Relaxed structures: Nb3Se5

One point defect at a time was put into Nb3Se5: Se vacancy (site 7 of 10); Nb vacancy (site 5 of 6). The perfect cell has 48 atoms. Its lattice was held, and the atoms relaxed.

A neutral Se vacancy (site 7 of 10) in Nb3Se5 (P1), 48-atom cell, relaxed in r2SCAN:
47
Lattice="3.0511 -4.1998 -7.6628 -5.0527 2.9927 -7.6486 10.167 7.2014 0.011" pbc="T T T"
Se 6.137 4.517 -14.511
Se 2.073 1.851 -13.01
Se 9.185 5.35 -12.997
Nb -2.029 0.376 -12.194
Se 2.039 -1.133 -11.554
Se 6.071 6.071 -11.561
Se -0.954 2.641 -11.489
Se 5.101 2.681 -11.502
Nb 1.118 1.195 -10.687
Se 2.106 3.546 -10.015
Se 8.159 3.547 -9.998
Se -0.838 -0.221 -9.893
Se 5.231 -0.177 -9.858
Nb 3.088 -1.307 -9.285
Nb 7.144 5.92 -9.314
Nb -1.956 2.058 -9.17
Nb 4.178 2.141 -9.164
Se -0.992 4.411 -8.474
Se 11.166 4.416 -8.476
Se 5.069 4.456 -8.492
Se 8.027 0.743 -8.257
Se 6.102 7.933 -8.269
Se 2.112 0.754 -8.245
Nb 7.052 3.045 -7.657
Nb 1.058 3.006 -7.644
Nb 13.199 3.006 -7.639
Se 4.084 -1.93 -6.879
Se -0.944 1.517 -6.859
Se 2.057 5.31 -6.897
Se 8.141 5.293 -6.905
Nb 4.118 3.847 -6.196
Nb 10.159 3.794 -6.158
Nb -1.988 3.774 -6.142
Se 1.039 -1.137 -5.371
Se 2.123 2.38 -5.374
Se 8.084 2.36 -5.385
Se 5.088 6.089 -5.366
Nb 7.085 4.6 -4.582
Nb 1.026 4.596 -4.539
Se 5.052 3.037 -3.973
Se 8.144 6.865 -3.828
Nb 10.213 5.416 -3.057
Nb 4.112 5.412 -3.046
Se 1.059 0.541 -2.357
Se 8.261 3.992 -2.266
Nb 6.081 2.967 -1.684
Nb 7.134 6.253 -1.512

A neutral Se vacancy (site 7 of 10) in Nb3Se5 (P1), 48-atom cell, relaxed in PBEsol:
47
Lattice="3.0105 -4.1445 -7.5606 -4.9889 2.9097 -7.524 10.0329 7.0594 0.0373" pbc="T T T"
Se 6.047 4.336 -14.252
Se 2.05 1.804 -12.83
Se 9.051 5.153 -12.756
Nb -2 0.321 -12.001
Se 1.997 -1.196 -11.403
Se 5.976 5.87 -11.385
Se -0.937 2.584 -11.318
Se 5.037 2.623 -11.335
Nb 1.116 1.129 -10.52
Se 2.086 3.456 -9.875
Se 8.061 3.462 -9.86
Se -0.792 -0.281 -9.728
Se 5.206 -0.245 -9.7
Se 3.2 6.785 -9.725
Nb 3.042 -1.28 -9.162
Nb 7.044 5.795 -9.162
Nb -1.934 1.972 -9.021
Nb 4.12 2.043 -9.018
Se -1.01 4.319 -8.35
Se 10.996 4.324 -8.354
Se 4.978 4.358 -8.366
Se 2.056 0.706 -8.068
Se 7.903 0.693 -8.091
Se 5.997 7.741 -8.067
Nb 1.029 2.934 -7.514
Nb 13.016 2.928 -7.505
Nb 6.961 2.973 -7.526
Se 4.03 -1.882 -6.776
Se 2.027 5.22 -6.767
Se 8.039 5.209 -6.776
Se -0.94 1.419 -6.725
Nb 10.016 3.699 -6.057
Nb 4.048 3.754 -6.087
Nb -1.977 3.676 -6.042
Se 1.034 -1.096 -5.318
Se 2.08 2.271 -5.256
Se 7.977 2.253 -5.269
Se 5.028 5.992 -5.292
Nb 6.997 4.491 -4.488
Nb 1.015 4.485 -4.446
Se 4.982 2.919 -3.922
Se 8.045 6.755 -3.759
Nb 4.074 5.293 -2.99
Nb 10.093 5.296 -2.989
Se 1.055 0.54 -2.342
Nb 5.998 2.912 -1.654
Nb 7.041 6.115 -1.466

A neutral Nb vacancy (site 5 of 6) in Nb3Se5 (P1), 48-atom cell, relaxed in r2SCAN:
47
Lattice="3.0511 -4.1998 -7.6628 -5.0527 2.9927 -7.6486 10.167 7.2014 0.011" pbc="T T T"
Se 6.108 4.515 -14.516
Se 2.083 1.709 -12.969
Se 9.096 5.394 -12.977
Nb -2.111 0.327 -12.22
Nb 4.102 0.469 -12.141
Se 2.04 -1.094 -11.491
Se -0.926 2.593 -11.544
Se 5.162 2.695 -11.479
Se 6.017 6.056 -11.537
Nb 1.14 1.235 -10.635
Se 2.147 3.568 -10.073
Se -0.841 -0.262 -9.955
Se 8.171 3.558 -10.03
Se 5.269 -0.205 -9.857
Nb 7.132 5.928 -9.304
Nb 3.119 -1.267 -9.245
Nb -1.917 2.004 -9.221
Nb 4.127 2.08 -9.178
Se -0.933 4.413 -8.535
Se 5.087 4.435 -8.474
Se 11.137 4.443 -8.493
Se 8.128 0.739 -8.289
Se 2.056 0.717 -8.212
Se 6.124 7.956 -8.229
Nb 1.05 2.997 -7.719
Nb 7.118 3.016 -7.652
Nb 13.14 3.006 -7.638
Se 4.029 -1.983 -6.924
Se 5.118 1.545 -6.855
Se -0.969 1.608 -6.932
Se 2.035 5.284 -6.891
Se 8.15 5.305 -6.894
Nb 4.082 3.818 -6.157
Nb 10.17 3.808 -6.151
Se 1.019 -1.121 -5.366
Se 2.003 2.412 -5.356
Se 8.131 2.368 -5.361
Se 5.122 6.085 -5.371
Nb 7.107 4.615 -4.556
Se 5.055 3.081 -3.946
Se 8.172 6.878 -3.837
Nb 4.155 5.415 -3.058
Nb 10.223 5.421 -3.023
Se 1.072 0.535 -2.333
Se 8.248 4.012 -2.226
Nb 6.047 2.878 -1.689
Nb 7.155 6.304 -1.527

A neutral Nb vacancy (site 5 of 6) in Nb3Se5 (P1), 48-atom cell, relaxed in PBEsol:
47
Lattice="3.0105 -4.1445 -7.5606 -4.9889 2.9097 -7.524 10.0329 7.0594 0.0373" pbc="T T T"
Se 6.029 4.332 -14.254
Se 2.05 1.657 -12.793
Se 8.989 5.203 -12.745
Nb -2.072 0.286 -12.02
Nb 4.063 0.402 -11.948
Se 1.976 -1.131 -11.397
Se -0.919 2.555 -11.371
Se 5.933 5.858 -11.362
Se 5.091 2.641 -11.307
Nb 1.122 1.175 -10.468
Se 2.118 3.486 -9.92
Se 8.074 3.472 -9.899
Se -0.794 -0.312 -9.784
Se 5.232 -0.268 -9.684
Se 3.192 6.802 -9.686
Nb 3.048 -1.252 -9.159
Nb 7.041 5.795 -9.152
Nb -1.909 1.926 -9.073
Nb 4.07 1.997 -9.023
Se -0.964 4.315 -8.361
Se 4.993 4.345 -8.354
Se 10.967 4.352 -8.376
Se 7.998 0.693 -8.111
Se 2.008 0.662 -8.033
Se 6.014 7.762 -8.039
Nb 1.028 2.928 -7.57
Nb 7.014 2.943 -7.523
Nb 12.963 2.931 -7.527
Se 4.022 -1.965 -6.83
Se -0.975 1.522 -6.78
Se 2.016 5.203 -6.757
Se 8.046 5.217 -6.767
Se 5.049 1.442 -6.72
Nb 4.02 3.719 -6.058
Nb 10.028 3.709 -6.052
Se 1.019 -1.084 -5.326
Se 5.061 5.984 -5.29
Se 1.982 2.298 -5.237
Se 8.017 2.252 -5.247
Nb 7.017 4.498 -4.462
Se 4.976 2.963 -3.885
Se 8.067 6.763 -3.771
Nb 4.104 5.295 -2.992
Nb 10.102 5.3 -2.967
Se 1.061 0.541 -2.337
Nb 5.974 2.845 -1.652
Nb 7.06 6.156 -1.475
